Relaxed structures from a DFT study of these cases:
- MoO2Cl2 adsorbed on a full inhibitor layer of acetic acid (bound by AcOH → C2H3O2* + H*; 3.2 per nm²) on bare C54-TiSi2(001)
- MoO2Cl2 adsorbed on a full inhibitor layer of acetic acid (bound by AcOH → C2H3O2* + H*; 3.2 per nm²), less one molecule per cell, on bare C54-TiSi2(001)
- the reaction MoO2Cl2 → MoO2Cl* + Cl* at a full inhibitor layer of acetic acid (bound by AcOH → C2H3O2* + H*; 3.2 per nm²), less one molecule per cell, on bare C54-TiSi2(001)

They can include metastable forms and reference structures, such as a clean host or a free molecule. Learned potentials proposed many of the starting structures, and made any amorphous part.

A slab (C10Cl2H20MoO12Si64Ti32), relaxed in r2SCAN+rVV10 with the first 48 atoms held:
141
Lattice="12.5473 0 0 -1.763 12.492 0 0 0 22.5" pbc="T T F"
Si 4.962 0.254 6
Ti 2.242 0.781 6
Si 12.07 1.307 6
Si 9.447 1.816 6
Ti 6.727 2.342 6
Si 4.008 2.869 6
Si 1.384 3.377 6
Ti 11.212 3.904 6
Si 8.493 4.43 6
Si 5.869 4.939 6
Ti 3.15 5.465 6
Si 0.43 5.992 6
Si 10.354 6.5 6
Ti 7.634 7.027 6
Si 4.915 7.553 6
Si 2.292 8.062 6
Ti -0.428 8.588 6
Si 9.4 9.115 6
Si 6.776 9.623 6
Ti 4.057 10.15 6
Si 1.338 10.676 6
Si -1.286 11.184 6
Ti 8.542 11.711 6
Si 5.822 12.238 6
Ti 0 0 8.127
Si 9.828 0.527 8.127
Si 7.204 1.035 8.127
Ti 4.485 1.562 8.127
Si 1.765 2.088 8.127
Si 11.689 2.596 8.127
Ti 8.97 3.123 8.127
Si 6.25 3.65 8.127
Si 3.627 4.158 8.127
Ti 0.907 4.684 8.127
Si 10.735 5.211 8.127
Si 8.112 5.719 8.127
Ti 5.392 6.246 8.127
Si 2.673 6.773 8.127
Si 0.049 7.281 8.127
Ti 9.877 7.808 8.127
Si 7.158 8.334 8.127
Si 4.534 8.842 8.127
Ti 1.815 9.369 8.127
Si -0.905 9.896 8.127
Si 9.019 10.404 8.127
Ti 6.299 10.931 8.127
Si 3.58 11.457 8.127
Si 0.956 11.965 8.127
Si 5.45 2.612 10.238
Ti 2.737 3.1 10.245
Ti 7.155 4.706 10.246
Si 6.334 7.3 10.243
Ti 3.598 7.815 10.243
Si 5.412 9.896 10.228
Si 9.794 11.474 10.233
Si 7.19 12.004 10.222
Ti 6.286 0.021 10.336
Si 3.516 0.493 10.328
Ti 10.753 1.538 10.307
Si 8.05 2.098 10.269
Si -0.044 3.587 10.28
Si 9.856 4.152 10.308
Si 4.449 5.273 10.3
Si 1.857 5.744 10.304
Ti 11.643 6.236 10.252
Si 8.945 6.713 10.266
Si 0.848 8.37 10.307
Si 10.83 8.84 10.309
Ti 8.08 9.333 10.325
Si 2.808 10.391 10.265
Ti -0.002 10.94 10.341
Si 0.964 1.045 10.357
Si 3.438 1.809 12.327
Si 7.473 3.374 12.332
Si 2.069 4.358 12.288
Si -0.451 4.977 12.337
Si 10.865 7.489 12.31
Si 3.298 9.194 12.348
Si 7.519 10.859 12.253
Si 10.299 2.857 12.356
Ti 4.926 3.939 12.359
Si 6.695 6.046 12.366
Si 4.36 6.795 12.414
Ti 5.939 8.677 12.421
Si 0.916 9.746 12.418
Ti 10.077 10.112 12.42
Si 5.024 11.041 12.426
Si -0.891 12.113 12.426
Si 11.09 0.166 12.545
Ti 8.478 0.821 12.496
Si 5.835 1.47 12.498
Ti 9.36 5.36 12.528
Ti 1.204 6.999 12.513
Si 8.513 7.872 12.481
Ti 2.512 11.739 12.531
Ti 0.36 2.502 12.769
H 9.195 2.25 13.291
O 2.213 1.575 13.487
H 8.217 4.119 13.488
O 3.3 4.623 13.488
H 6.119 4.932 13.496
O -0.458 7.817 13.468
H 0.11 5.701 13.583
H 10.678 0.627 13.937
O 4.222 11.668 13.873
C 1.939 0.178 13.975
C 3.456 6.064 13.964
O 2.224 6.62 14.05
C -0.19 9.224 13.955
O -1.371 9.89 13.967
O 1.371 12.016 14.025
C 6.434 0.538 14.173
O 7.808 0.526 14.248
O 8.56 8.488 14.205
O 6.363 8.716 14.444
O 0.25 2.847 14.531
Mo 11.171 3.886 14.605
Cl 9.573 5.764 14.915
C 7.513 8.718 14.93
C 1.297 0.241 15.336
H 0.338 0.75 15.323
O 10.098 2.788 15.296
H 5.089 5.517 15.28
C 4.125 6.023 15.311
H 1.283 8.408 15.294
C 0.432 9.087 15.318
H 4.721 0.953 15.411
C 5.807 1.017 15.457
H 6.109 2.051 15.632
H 4.277 7.047 15.654
H 0.771 10.064 15.66
H -0.607 11.713 15.688
H 1.962 0.777 16.017
H 3.458 5.507 16.006
H -0.315 8.686 16.007
Cl -0.143 5.111 16.228
H 6.177 0.404 16.283
C 7.759 8.993 16.368
H 8.432 9.849 16.451
H 8.278 8.139 16.808
H 6.827 9.191 16.889

A slab (C10Cl2H20MoO12Si64Ti32), relaxed in r2SCAN+rVV10 with the first 48 atoms held:
141
Lattice="12.5473 0 0 -1.763 12.492 0 0 0 22.5" pbc="T T F"
Si 4.962 0.254 6
Ti 2.242 0.781 6
Si 12.07 1.307 6
Si 9.447 1.816 6
Ti 6.727 2.342 6
Si 4.008 2.869 6
Si 1.384 3.377 6
Ti 11.212 3.904 6
Si 8.493 4.43 6
Si 5.869 4.939 6
Ti 3.15 5.465 6
Si 0.43 5.992 6
Si 10.354 6.5 6
Ti 7.634 7.027 6
Si 4.915 7.553 6
Si 2.292 8.062 6
Ti -0.428 8.588 6
Si 9.4 9.115 6
Si 6.776 9.623 6
Ti 4.057 10.15 6
Si 1.338 10.676 6
Si -1.286 11.184 6
Ti 8.542 11.711 6
Si 5.822 12.238 6
Ti 0 0 8.127
Si 9.828 0.527 8.127
Si 7.204 1.035 8.127
Ti 4.485 1.562 8.127
Si 1.765 2.088 8.127
Si 11.689 2.596 8.127
Ti 8.97 3.123 8.127
Si 6.25 3.65 8.127
Si 3.627 4.158 8.127
Ti 0.907 4.684 8.127
Si 10.735 5.211 8.127
Si 8.112 5.719 8.127
Ti 5.392 6.246 8.127
Si 2.673 6.773 8.127
Si 0.049 7.281 8.127
Ti 9.877 7.808 8.127
Si 7.158 8.334 8.127
Si 4.534 8.842 8.127
Ti 1.815 9.369 8.127
Si -0.905 9.896 8.127
Si 9.019 10.404 8.127
Ti 6.299 10.931 8.127
Si 3.58 11.457 8.127
Si 0.956 11.965 8.127
Si 5.45 2.608 10.243
Ti 11.647 6.249 10.248
Si 6.335 7.3 10.242
Ti 3.592 7.821 10.238
Si 5.407 9.899 10.227
Si 9.802 11.472 10.238
Si 7.194 11.996 10.228
Ti 6.281 0.024 10.336
Si 3.51 0.502 10.329
Ti 10.746 1.548 10.294
Si 8.043 2.102 10.277
Ti 2.729 3.11 10.264
Si -0.057 3.591 10.288
Si 9.855 4.182 10.303
Ti 7.156 4.706 10.254
Si 4.452 5.277 10.304
Si 1.857 5.734 10.297
Si 8.944 6.717 10.271
Si 0.841 8.388 10.296
Si 10.831 8.844 10.315
Ti 8.074 9.335 10.315
Si 2.806 10.398 10.266
Ti -0.006 10.95 10.347
Si 0.946 1.052 10.371
Si 7.525 10.831 12.249
Si 3.437 1.806 12.341
Si 10.31 2.905 12.311
Si 7.456 3.359 12.343
Si 2.09 4.382 12.324
Si -0.332 4.971 12.294
Si 10.869 7.486 12.32
Si 3.296 9.196 12.345
Ti 4.919 3.941 12.363
Si 6.685 6.054 12.371
Si 4.346 6.805 12.409
Ti 5.932 8.677 12.418
Si 0.908 9.744 12.421
Ti 10.079 10.109 12.442
Si 5.035 11.058 12.425
Si 11.071 0.15 12.476
Ti 8.55 0.837 12.514
Si 5.833 1.47 12.512
Ti 1.281 7.025 12.469
Si 8.507 7.887 12.484
Ti 2.509 11.737 12.529
Si -0.897 12.127 12.45
Ti 9.353 5.392 12.56
Ti 0.36 2.505 12.742
H 9.168 2.33 13.247
O -0.406 7.753 13.448
O 2.212 1.583 13.51
H 8.183 4.094 13.487
O 3.307 4.632 13.527
H 6.106 4.943 13.5
H 11.141 5.408 13.47
H 10.292 0.643 13.734
O 4.225 11.662 13.87
C 1.942 0.18 13.992
C 3.449 6.081 13.973
C -0.173 9.181 13.958
O -1.372 9.812 13.976
O 1.373 12.015 14.028
O 2.203 6.616 14.056
C 6.423 0.54 14.178
O 7.796 0.538 14.24
O 8.559 8.514 14.199
O 6.359 8.712 14.443
O 0.135 2.715 14.536
Mo 11.133 3.824 14.61
C 7.509 8.721 14.928
Cl 9.242 5.644 15.018
H 0.329 0.691 15.35
H 5.105 5.596 15.284
C 4.129 6.079 15.315
H 1.309 8.377 15.294
C 0.452 9.048 15.319
C 1.308 0.221 15.357
H 4.715 0.929 15.429
O 10.069 2.749 15.354
C 5.802 0.996 15.472
H 4.261 7.113 15.636
H 6.101 2.028 15.66
H 0.782 10.029 15.658
H -0.551 11.688 15.709
H 1.955 0.782 16.035
Cl -0.202 5.287 15.977
H 3.48 5.561 16.025
H -0.292 8.643 16.009
H 6.176 0.372 16.287
C 7.754 8.978 16.369
H 8.429 9.831 16.466
H 8.27 8.115 16.794
H 6.822 9.17 16.892

A slab (C8Cl2H16MoO10Si64Ti32), relaxed in r2SCAN+rVV10 with the first 48 atoms held:
133
Lattice="12.5473 0 0 -1.763 12.492 0 0 0 22.5" pbc="T T F"
Si 4.962 0.254 6
Ti 2.242 0.781 6
Si 12.07 1.307 6
Si 9.447 1.816 6
Ti 6.727 2.342 6
Si 4.008 2.869 6
Si 1.384 3.377 6
Ti 11.212 3.904 6
Si 8.493 4.43 6
Si 5.869 4.939 6
Ti 3.15 5.465 6
Si 0.43 5.992 6
Si 10.354 6.5 6
Ti 7.634 7.027 6
Si 4.915 7.553 6
Si 2.292 8.062 6
Ti -0.428 8.588 6
Si 9.4 9.115 6
Si 6.776 9.623 6
Ti 4.057 10.15 6
Si 1.338 10.676 6
Si -1.286 11.184 6
Ti 8.542 11.711 6
Si 5.822 12.238 6
Ti 0 0 8.127
Si 9.828 0.527 8.127
Si 7.204 1.035 8.127
Ti 4.485 1.562 8.127
Si 1.765 2.088 8.127
Si 11.689 2.596 8.127
Ti 8.97 3.123 8.127
Si 6.25 3.65 8.127
Si 3.627 4.158 8.127
Ti 0.907 4.684 8.127
Si 10.735 5.211 8.127
Si 8.112 5.719 8.127
Ti 5.392 6.246 8.127
Si 2.673 6.773 8.127
Si 0.049 7.281 8.127
Ti 9.877 7.808 8.127
Si 7.158 8.334 8.127
Si 4.534 8.842 8.127
Ti 1.815 9.369 8.127
Si -0.905 9.896 8.127
Si 9.019 10.404 8.127
Ti 6.299 10.931 8.127
Si 3.58 11.457 8.127
Si 0.956 11.965 8.127
Ti 6.268 0.006 10.232
Ti 10.774 1.54 10.215
Si -0.041 3.645 10.231
Si 8.944 6.757 10.234
Si 5.419 9.898 10.241
Si 7.163 12.039 10.245
Si 3.538 0.51 10.308
Si 0.921 0.986 10.269
Si 8.038 2.119 10.321
Si 5.424 2.66 10.315
Ti 2.649 3.139 10.28
Si 9.893 4.11 10.261
Ti 7.184 4.71 10.319
Si 1.89 5.74 10.311
Ti 11.644 6.215 10.301
Si 6.354 7.284 10.269
Ti 3.629 7.798 10.276
Si 0.837 8.372 10.281
Si 10.846 8.853 10.316
Ti 8.08 9.347 10.325
Si 2.797 10.374 10.262
Ti 0.031 10.929 10.325
Si 9.799 11.474 10.252
Si 4.436 5.198 10.387
Si 11.17 0.216 12.341
Si 5.844 1.303 12.32
Si 3.375 1.833 12.32
Ti 0.497 2.319 12.308
Si 10.502 2.802 12.334
Ti 9.492 5.448 12.341
Si 10.902 7.527 12.325
Si 7.562 10.916 12.294
Si 5.066 11.106 12.294
Si 7.701 3.437 12.425
Si 1.909 4.471 12.368
Si -0.538 4.799 12.445
Ti 5.962 8.688 12.446
Si 3.268 9.186 12.366
Si 0.899 9.739 12.398
Si -0.854 12.062 12.388
Ti 8.536 0.892 12.541
Si 4.455 6.685 12.458
Ti 1.236 7.047 12.458
Si 8.529 7.854 12.5
Ti 10.06 10.084 12.469
Ti 2.479 11.753 12.475
Si 6.816 6.089 12.572
Ti 5.027 3.769 12.774
H 8.755 4.182 13.401
O 2.1 1.583 13.46
H 9.71 2.195 13.519
O 3.143 4.652 13.534
O -0.409 7.775 13.501
H 10.993 5.324 13.633
C 1.903 0.135 13.956
H 6.912 5.64 14.021
C 3.396 6.052 13.982
O 2.175 6.674 14.03
C -0.165 9.207 13.961
O -1.374 9.835 13.988
O 1.347 12.015 13.985
O 8.589 8.385 14.29
O 6.398 8.753 14.435
O 5.206 3.471 14.548
Mo 6.763 2.353 14.571
Cl 8.42 0.422 14.883
C 7.527 8.658 14.971
H 0.34 0.854 15.247
C 1.256 0.263 15.306
C 4.037 6.071 15.344
H 1.364 8.484 15.289
C 0.482 9.122 15.316
O 7.877 3.367 15.353
H 5.018 5.605 15.353
H 0.78 10.12 15.636
H 4.122 7.115 15.651
H -0.765 11.766 15.681
Cl 5.392 0.832 15.788
H 1.959 0.746 15.989
H 3.389 5.54 16.046
H -0.238 8.707 16.025
C 7.686 8.845 16.437
H 8.671 9.246 16.663
H 6.897 9.486 16.822
H 7.603 7.863 16.913

A slab (C8Cl2H16MoO10Si64Ti32), relaxed in r2SCAN+rVV10 with the first 48 atoms held:
133
Lattice="12.5473 0 0 -1.763 12.492 0 0 0 22.5" pbc="T T F"
Si 4.962 0.254 6
Ti 2.242 0.781 6
Si 12.07 1.307 6
Si 9.447 1.816 6
Ti 6.727 2.342 6
Si 4.008 2.869 6
Si 1.384 3.377 6
Ti 11.212 3.904 6
Si 8.493 4.43 6
Si 5.869 4.939 6
Ti 3.15 5.465 6
Si 0.43 5.992 6
Si 10.354 6.5 6
Ti 7.634 7.027 6
Si 4.915 7.553 6
Si 2.292 8.062 6
Ti -0.428 8.588 6
Si 9.4 9.115 6
Si 6.776 9.623 6
Ti 4.057 10.15 6
Si 1.338 10.676 6
Si -1.286 11.184 6
Ti 8.542 11.711 6
Si 5.822 12.238 6
Ti 0 0 8.127
Si 9.828 0.527 8.127
Si 7.204 1.035 8.127
Ti 4.485 1.562 8.127
Si 1.765 2.088 8.127
Si 11.689 2.596 8.127
Ti 8.97 3.123 8.127
Si 6.25 3.65 8.127
Si 3.627 4.158 8.127
Ti 0.907 4.684 8.127
Si 10.735 5.211 8.127
Si 8.112 5.719 8.127
Ti 5.392 6.246 8.127
Si 2.673 6.773 8.127
Si 0.049 7.281 8.127
Ti 9.877 7.808 8.127
Si 7.158 8.334 8.127
Si 4.534 8.842 8.127
Ti 1.815 9.369 8.127
Si -0.905 9.896 8.127
Si 9.019 10.404 8.127
Ti 6.299 10.931 8.127
Si 3.58 11.457 8.127
Si 0.956 11.965 8.127
Ti 10.779 1.546 10.22
Si -0.051 3.661 10.223
Si 9.885 4.142 10.227
Si 8.932 6.758 10.249
Ti 3.602 7.811 10.246
Si 3.559 0.536 10.304
Si 0.929 0.984 10.281
Si 8.06 2.09 10.265
Si 5.421 2.656 10.291
Ti 2.678 3.139 10.301
Ti 7.184 4.705 10.259
Si 1.882 5.737 10.311
Ti 11.635 6.214 10.312
Si 6.313 7.31 10.261
Si 0.832 8.368 10.299
Si 10.848 8.843 10.333
Si 5.397 9.939 10.274
Si 2.786 10.389 10.27
Ti 0.032 10.914 10.327
Si 9.798 11.464 10.25
Si 7.196 12.017 10.253
Ti 4.529 12.487 10.27
Si 4.467 5.216 10.427
Ti 8.057 9.347 10.362
Si 6.063 1.407 12.241
Si 11.203 0.2 12.328
Ti 0.43 2.333 12.293
Si 10.431 2.861 12.285
Si 7.663 3.42 12.334
Si 7.491 10.915 12.323
Si 3.333 1.839 12.37
Si 1.91 4.464 12.367
Ti 9.411 5.408 12.36
Si 6.713 6.054 12.417
Si 10.866 7.49 12.352
Si 3.327 9.201 12.358
Si 0.945 9.698 12.428
Ti 2.458 11.801 12.447
Si -0.788 12.032 12.41
Si -0.582 4.793 12.457
Si 4.312 6.813 12.462
Ti 1.224 7.023 12.488
Ti 5.91 8.704 12.451
Ti 10.056 10.09 12.468
Ti 8.657 0.914 12.588
Si 8.505 7.836 12.567
Si 4.973 11.205 12.553
Ti 5 3.75 12.75
O 1.951 1.641 13.479
H 9.791 2.208 13.542
H 8.405 4.248 13.525
O 3.17 4.637 13.541
O -0.446 7.744 13.533
H 6.214 5.155 13.627
H 10.934 5.316 13.651
O 3.959 11.762 13.824
C 1.859 0.251 14.001
C 3.362 6.046 13.998
C -0.175 9.172 13.964
O -1.371 9.83 13.979
O 2.12 6.614 14.099
O 1.404 12.294 14.131
O 8.538 8.382 14.324
Mo 4.866 1.155 14.351
O 5.272 2.937 14.501
O 6.347 8.761 14.461
Cl 8.234 0.795 14.857
C 7.479 8.724 14.988
H 0.169 0.782 15.217
C 1.148 0.311 15.324
H 4.987 5.483 15.322
C 4.047 6.031 15.34
H 1.341 8.463 15.316
C 0.474 9.121 15.32
H 4.235 7.061 15.646
H 0.799 10.124 15.601
H -0.759 11.794 15.709
H 1.755 0.883 16.031
H 3.376 5.558 16.061
H -0.253 8.754 16.05
C 7.673 9.128 16.405
H 8.028 10.164 16.403
Cl 4.911 0.452 16.582
H 8.437 8.517 16.88
H 6.731 9.092 16.944

A slab (C8Cl2H16MoO10Si64Ti32), relaxed in r2SCAN+rVV10 with the first 48 atoms held:
133
Lattice="12.5473 0 0 -1.763 12.492 0 0 0 22.5" pbc="T T F"
Si 4.962 0.254 6
Ti 2.242 0.781 6
Si 12.07 1.307 6
Si 9.447 1.816 6
Ti 6.727 2.342 6
Si 4.008 2.869 6
Si 1.384 3.377 6
Ti 11.212 3.904 6
Si 8.493 4.43 6
Si 5.869 4.939 6
Ti 3.15 5.465 6
Si 0.43 5.992 6
Si 10.354 6.5 6
Ti 7.634 7.027 6
Si 4.915 7.553 6
Si 2.292 8.062 6
Ti -0.428 8.588 6
Si 9.4 9.115 6
Si 6.776 9.623 6
Ti 4.057 10.15 6
Si 1.338 10.676 6
Si -1.286 11.184 6
Ti 8.542 11.711 6
Si 5.822 12.238 6
Ti 0 0 8.127
Si 9.828 0.527 8.127
Si 7.204 1.035 8.127
Ti 4.485 1.562 8.127
Si 1.765 2.088 8.127
Si 11.689 2.596 8.127
Ti 8.97 3.123 8.127
Si 6.25 3.65 8.127
Si 3.627 4.158 8.127
Ti 0.907 4.684 8.127
Si 10.735 5.211 8.127
Si 8.112 5.719 8.127
Ti 5.392 6.246 8.127
Si 2.673 6.773 8.127
Si 0.049 7.281 8.127
Ti 9.877 7.808 8.127
Si 7.158 8.334 8.127
Si 4.534 8.842 8.127
Ti 1.815 9.369 8.127
Si -0.905 9.896 8.127
Si 9.019 10.404 8.127
Ti 6.299 10.931 8.127
Si 3.58 11.457 8.127
Si 0.956 11.965 8.127
Ti 10.766 1.541 10.206
Si -0.034 3.65 10.227
Si 9.896 4.119 10.247
Si 8.947 6.755 10.233
Si 5.424 9.883 10.224
Si 9.796 11.474 10.247
Si 7.158 12.029 10.243
Ti 4.509 12.49 10.249
Si 3.547 0.495 10.328
Si 0.928 0.99 10.258
Si 8.036 2.125 10.329
Si 5.386 2.702 10.276
Ti 2.652 3.133 10.285
Ti 7.189 4.709 10.333
Si 1.891 5.738 10.313
Ti 11.648 6.218 10.297
Si 6.355 7.275 10.268
Ti 3.625 7.808 10.285
Si 0.847 8.386 10.289
Si 10.849 8.854 10.31
Ti 8.082 9.344 10.324
Si 2.787 10.402 10.298
Ti 0.023 10.927 10.314
Si 4.436 5.202 10.391
Si 5.899 1.399 12.222
Si 11.146 0.223 12.334
Si 3.363 1.809 12.336
Ti 0.495 2.321 12.3
Si 10.515 2.836 12.3
Ti 9.51 5.453 12.336
Si 10.912 7.535 12.317
Si 7.569 10.92 12.304
Si 5.105 11.061 12.274
Si -0.911 12.068 12.331
Si 1.916 4.462 12.369
Si -0.518 4.816 12.443
Ti 5.964 8.671 12.435
Si 3.277 9.199 12.391
Si 0.923 9.8 12.425
Ti 8.573 0.907 12.509
Si 7.723 3.473 12.478
Si 4.451 6.673 12.454
Ti 1.26 7.058 12.458
Si 8.533 7.845 12.503
Ti 10.043 10.074 12.461
Si 6.815 6.083 12.576
Ti 2.557 11.821 12.611
Ti 5.005 3.746 12.777
O 2.065 1.563 13.459
H 9.695 2.23 13.463
H 8.777 4.242 13.452
O 3.143 4.635 13.547
O -0.387 7.794 13.476
H 11.013 5.334 13.633
C 1.791 0.101 13.922
H 6.86 5.631 14.026
C 3.401 6.039 13.985
O 2.187 6.669 14.043
C -0.163 9.22 13.958
O -1.379 9.835 13.969
O 1.181 11.916 13.991
O 8.587 8.373 14.292
O 6.392 8.727 14.434
Mo 6.831 2.361 14.501
O 5.174 3.288 14.551
Cl 5.488 0.173 14.815
Cl 8.569 0.524 14.889
C 7.519 8.63 14.972
C 1.091 0.246 15.247
H 0.198 0.868 15.159
H 5.001 5.502 15.349
C 4.055 6.037 15.342
H 1.357 8.51 15.304
C 0.455 9.119 15.325
O 7.852 3.388 15.403
H 4.22 7.076 15.634
H -0.975 11.754 15.602
H 0.708 10.118 15.678
H 1.779 0.702 15.962
H -0.27 8.66 16.003
H 3.375 5.565 16.055
C 7.688 8.818 16.437
H 8.402 9.626 16.61
H 8.118 7.911 16.865
H 6.737 9.049 16.906

A slab (C8Cl2H16MoO10Si64Ti32), relaxed in r2SCAN+rVV10 with the first 48 atoms held:
133
Lattice="12.5473 0 0 -1.763 12.492 0 0 0 22.5" pbc="T T F"
Si 4.962 0.254 6
Ti 2.242 0.781 6
Si 12.07 1.307 6
Si 9.447 1.816 6
Ti 6.727 2.342 6
Si 4.008 2.869 6
Si 1.384 3.377 6
Ti 11.212 3.904 6
Si 8.493 4.43 6
Si 5.869 4.939 6
Ti 3.15 5.465 6
Si 0.43 5.992 6
Si 10.354 6.5 6
Ti 7.634 7.027 6
Si 4.915 7.553 6
Si 2.292 8.062 6
Ti -0.428 8.588 6
Si 9.4 9.115 6
Si 6.776 9.623 6
Ti 4.057 10.15 6
Si 1.338 10.676 6
Si -1.286 11.184 6
Ti 8.542 11.711 6
Si 5.822 12.238 6
Ti 0 0 8.127
Si 9.828 0.527 8.127
Si 7.204 1.035 8.127
Ti 4.485 1.562 8.127
Si 1.765 2.088 8.127
Si 11.689 2.596 8.127
Ti 8.97 3.123 8.127
Si 6.25 3.65 8.127
Si 3.627 4.158 8.127
Ti 0.907 4.684 8.127
Si 10.735 5.211 8.127
Si 8.112 5.719 8.127
Ti 5.392 6.246 8.127
Si 2.673 6.773 8.127
Si 0.049 7.281 8.127
Ti 9.877 7.808 8.127
Si 7.158 8.334 8.127
Si 4.534 8.842 8.127
Ti 1.815 9.369 8.127
Si -0.905 9.896 8.127
Si 9.019 10.404 8.127
Ti 6.299 10.931 8.127
Si 3.58 11.457 8.127
Si 0.956 11.965 8.127
Ti 10.762 1.554 10.218
Si -0.047 3.659 10.224
Si 9.892 4.12 10.249
Si 8.944 6.769 10.23
Si 5.408 9.903 10.236
Si 7.179 12.017 10.248
Si 3.548 0.509 10.325
Si 0.91 0.997 10.27
Si 8.037 2.108 10.307
Si 5.409 2.672 10.299
Ti 2.633 3.148 10.273
Ti 7.196 4.708 10.308
Si 1.879 5.753 10.308
Ti 11.643 6.232 10.298
Si 6.353 7.271 10.251
Ti 3.623 7.798 10.253
Si 0.837 8.389 10.288
Si 10.838 8.877 10.318
Ti 8.066 9.356 10.34
Si 2.789 10.396 10.27
Ti 0.026 10.939 10.328
Si 9.791 11.486 10.255
Ti 4.519 12.47 10.301
Si 4.421 5.202 10.381
Si 11.16 0.242 12.341
Si 5.791 1.362 12.278
Si 3.321 1.857 12.317
Ti 0.479 2.342 12.298
Si 10.484 2.848 12.337
Ti 9.523 5.476 12.327
Si 10.908 7.558 12.325
Si 3.286 9.181 12.321
Si 7.479 10.886 12.317
Si 1.905 4.476 12.36
Si -0.527 4.817 12.437
Si 4.429 6.657 12.424
Ti 5.939 8.642 12.396
Si 0.927 9.758 12.419
Si -0.851 12.087 12.382
Si 7.734 3.534 12.452
Si 6.81 6.086 12.539
Ti 1.262 7.068 12.469
Si 8.522 7.863 12.502
Ti 10.045 10.117 12.47
Si 5.02 11.012 12.471
Ti 8.538 0.907 12.636
Ti 2.489 11.793 12.584
Ti 4.981 3.778 12.707
H 8.811 4.277 13.446
O 2.053 1.635 13.469
O 3.123 4.639 13.546
O -0.399 7.798 13.496
H 9.789 2.208 13.569
H 11.003 5.352 13.628
C 1.852 0.181 13.974
H 6.805 5.627 13.985
C 3.394 6.038 13.975
C -0.165 9.228 13.963
O -1.376 9.853 13.976
O 2.185 6.68 14.055
O 1.298 12.099 14.085
Mo 6.813 2.407 14.316
O 8.556 8.344 14.291
O 7.967 0.874 14.374
O 6.353 8.644 14.41
O 5.129 3.191 14.508
Cl 4.12 11.352 14.552
C 7.467 8.525 14.966
H 0.201 0.885 15.171
C 1.128 0.32 15.286
H 5.008 5.469 15.311
C 4.074 6.027 15.319
H 1.364 8.53 15.303
C 0.468 9.148 15.324
H 4.27 7.061 15.609
H 0.741 10.152 15.647
H -0.884 11.823 15.667
Cl 7.965 3.679 15.922
H 1.779 0.834 15.996
H 3.395 5.57 16.043
H -0.251 8.715 16.025
C 7.591 8.56 16.447
H 8.505 9.075 16.737
H 7.667 7.527 16.8
H 6.715 9.025 16.892

A slab (C8Cl2H16MoO10Si64Ti32, net moment 0.7 μB), relaxed in r2SCAN+rVV10 with the first 48 atoms held:
133
Lattice="12.5473 0 0 -1.763 12.492 0 0 0 22.5" pbc="T T F"
Si 4.962 0.254 6
Ti 2.242 0.781 6
Si 12.07 1.307 6
Si 9.447 1.816 6
Ti 6.727 2.342 6
Si 4.008 2.869 6
Si 1.384 3.377 6
Ti 11.212 3.904 6
Si 8.493 4.43 6
Si 5.869 4.939 6
Ti 3.15 5.465 6
Si 0.43 5.992 6
Si 10.354 6.5 6
Ti 7.634 7.027 6
Si 4.915 7.553 6
Si 2.292 8.062 6
Ti -0.428 8.588 6
Si 9.4 9.115 6
Si 6.776 9.623 6
Ti 4.057 10.15 6
Si 1.338 10.676 6
Si -1.286 11.184 6
Ti 8.542 11.711 6
Si 5.822 12.238 6
Ti 0 0 8.127
Si 9.828 0.527 8.127
Si 7.204 1.035 8.127
Ti 4.485 1.562 8.127
Si 1.765 2.088 8.127
Si 11.689 2.596 8.127
Ti 8.97 3.123 8.127
Si 6.25 3.65 8.127
Si 3.627 4.158 8.127
Ti 0.907 4.684 8.127
Si 10.735 5.211 8.127
Si 8.112 5.719 8.127
Ti 5.392 6.246 8.127
Si 2.673 6.773 8.127
Si 0.049 7.281 8.127
Ti 9.877 7.808 8.127
Si 7.158 8.334 8.127
Si 4.534 8.842 8.127
Ti 1.815 9.369 8.127
Si -0.905 9.896 8.127
Si 9.019 10.404 8.127
Ti 6.299 10.931 8.127
Si 3.58 11.457 8.127
Si 0.956 11.965 8.127
Ti 10.764 1.555 10.218
Si -0.043 3.658 10.224
Si 9.896 4.121 10.246
Si 8.944 6.769 10.23
Si 5.41 9.905 10.236
Si 7.178 12.018 10.249
Si 3.543 0.506 10.321
Si 0.914 0.996 10.268
Si 8.039 2.099 10.307
Si 5.412 2.669 10.301
Ti 2.638 3.145 10.277
Ti 7.196 4.71 10.308
Si 1.88 5.751 10.309
Ti 11.645 6.23 10.297
Si 6.353 7.274 10.252
Ti 3.624 7.799 10.257
Si 0.84 8.388 10.288
Si 10.838 8.876 10.316
Ti 8.067 9.357 10.34
Si 2.788 10.395 10.267
Ti 0.023 10.938 10.325
Si 9.791 11.487 10.254
Ti 4.516 12.471 10.302
Si 4.421 5.201 10.382
Si 11.162 0.241 12.341
Si 5.796 1.368 12.286
Si 3.336 1.844 12.321
Ti 0.486 2.341 12.297
Si 10.493 2.85 12.336
Ti 9.523 5.474 12.326
Si 10.907 7.556 12.323
Si 3.282 9.191 12.322
Si 7.483 10.892 12.319
Si 7.749 3.531 12.436
Si 1.911 4.475 12.362
Si -0.523 4.818 12.439
Si 4.437 6.65 12.425
Ti 5.938 8.647 12.398
Si 0.919 9.758 12.413
Si -0.854 12.086 12.378
Si 6.812 6.087 12.541
Ti 1.259 7.064 12.468
Si 8.523 7.864 12.501
Ti 10.047 10.115 12.466
Si 5.02 11.022 12.464
Ti 8.556 0.91 12.639
Ti 2.477 11.788 12.574
Ti 4.985 3.781 12.709
O 2.06 1.631 13.467
H 8.793 4.287 13.455
O -0.401 7.797 13.495
H 9.814 2.213 13.576
O 3.126 4.637 13.552
H 11.004 5.353 13.627
C 1.848 0.178 13.97
H 6.812 5.632 13.989
C 3.4 6.038 13.977
O 2.194 6.684 14.049
C -0.167 9.228 13.961
O -1.379 9.852 13.975
O 1.291 12.087 14.08
Mo 6.846 2.431 14.335
O 8.553 8.34 14.293
O 7.999 0.901 14.385
O 6.351 8.647 14.41
O 5.15 3.208 14.506
Cl 4.111 11.42 14.54
C 7.464 8.523 14.967
H 0.2 0.889 15.168
C 1.125 0.32 15.282
H 5.005 5.464 15.321
C 4.075 6.029 15.323
H 1.365 8.531 15.299
C 0.468 9.148 15.321
H 4.277 7.063 15.609
H 0.74 10.152 15.644
H -0.891 11.823 15.662
H 1.778 0.831 15.993
Cl 7.929 3.687 16.008
H 3.391 5.58 16.048
H -0.249 8.714 16.022
C 7.586 8.553 16.448
H 8.497 9.072 16.739
H 7.668 7.519 16.798
H 6.708 9.013 16.893
